Relaxed surfaces of Ag2MgSiSe4 (I-42m)

Miller indices refer to the conventional cell with roughly a = 5.8 Å, c = 12.2 Å. A slab's termination, or an adsorbate's site, needn't be the most stable one. Unless it was free, the lattice is the bulk crystal's, which may come from another functional.

A (001) slab (6 Ag, 3 Mg, 12 Se and 3 Si atoms), relaxed in r2SCAN+rVV10:
24
Lattice="5.7428 0 0 0 5.7428 0 0 0 32.4514" pbc="T T F"
Ag 0 2.871 8.402
Se 1.855 1.351 8.797
Se 3.888 4.392 8.797
Mg 0 0 10.156
Si 2.871 2.871 10.204
Se 4.24 1.629 11.563
Se 1.503 4.114 11.563
Ag 2.871 0 13.094
Ag 0 2.871 13.337
Se 1.339 1.264 14.869
Se 4.404 4.479 14.869
Si 0 0 16.226
Mg 2.871 2.871 16.226
Se 4.404 1.264 17.583
Se 1.339 4.479 17.583
Ag 0 2.871 19.115
Ag 2.871 0 19.358
Se 1.503 1.629 20.889
Se 4.24 4.114 20.889
Si 2.871 2.871 22.247
Mg 0 0 22.295
Se 3.888 1.351 23.654
Se 1.855 4.392 23.654
Ag 0 2.871 24.049

A (001) slab (6 Ag, 3 Mg, 12 Se and 3 Si atoms), relaxed in r2SCAN+rVV10 with the first 12 atoms held:
24
Lattice="5.7428 0 0 0 5.7428 0 0 0 30.798" pbc="T T F"
Ag 2.871 0 11.564
Ag 0 2.871 11.564
Se 1.569 1.569 13.217
Se 4.174 4.174 13.217
Mg 0 0 14.572
Si 2.871 2.871 14.572
Se 4.174 1.569 15.928
Se 1.569 4.174 15.928
Ag 2.871 0 17.581
Ag 0 2.871 17.581
Se 1.302 1.302 19.234
Se 4.441 4.441 19.234
Se 1.272 1.272 7.22
Se 4.471 4.471 7.22
Mg 2.871 2.871 8.499
Si 0 0 8.558
Se 4.432 1.311 9.972
Se 1.311 4.432 9.972
Si 0 0 20.568
Mg 2.871 2.871 20.58
Se 4.44 1.303 21.991
Se 1.303 4.44 21.991
Ag 2.871 0 23.552
Ag 0 2.871 23.552

A (101) slab (12 Ag, 6 Mg, 24 Se and 6 Si atoms), relaxed in r2SCAN+rVV10 with the first 22 atoms held:
48
Lattice="7.2592 0 0 -2.716 10.5488 0 0 0 29.9487" pbc="T T F"
Se 1.123 4.06 11.55
Se 3.395 9.335 11.55
Mg 4.988 0.978 12.383
Mg 0 6.253 12.383
Se 2.623 0.288 13.215
Se 4.894 5.563 13.215
Ag 1.358 2.542 13.679
Ag 3.63 7.816 13.679
Se 6.111 2.203 14.383
Se 1.123 7.478 14.383
Si 4.988 4.105 14.974
Si 0 9.379 14.974
Se 2.834 3.614 15.566
Se -2.153 8.889 15.566
Ag 6.346 0.393 16.27
Ag 1.358 5.668 16.27
Se -1.148 5.039 16.733
Se 1.123 10.313 16.733
Mg 2.716 1.957 17.566
Mg 4.988 7.231 17.566
Se 0.351 1.266 18.398
Se 2.623 6.541 18.398
Se -0.233 4.674 7.925
Se 2 9.578 7.942
Se 1.083 1.504 8.804
Se 3.123 6.4 8.985
Ag 3.532 1.028 9.084
Ag -1.616 6.405 9.222
Mg 6.244 0.351 9.393
Si 0.036 3.403 9.647
Si 2.131 8.228 9.774
Se 5.146 2.614 10.418
Se -0.022 8.001 10.539
Ag -1.25 10.341 10.85
Ag 3.626 4.889 11.015
Ag -0.564 3.717 18.959
Ag 1.371 8.977 18.992
Se 4.068 3.168 19.338
Se -1.262 8.483 19.561
Si 2.808 4.897 20.162
Si 0.407 0.009 20.309
Mg 3.673 7.765 20.62
Ag -0.939 6.108 20.75
Ag 3.431 1.242 20.855
Se 2.777 10.066 20.946
Se 0.828 4.335 21.027
Se 3.979 5.698 21.936
Se 1.399 0.585 22.156
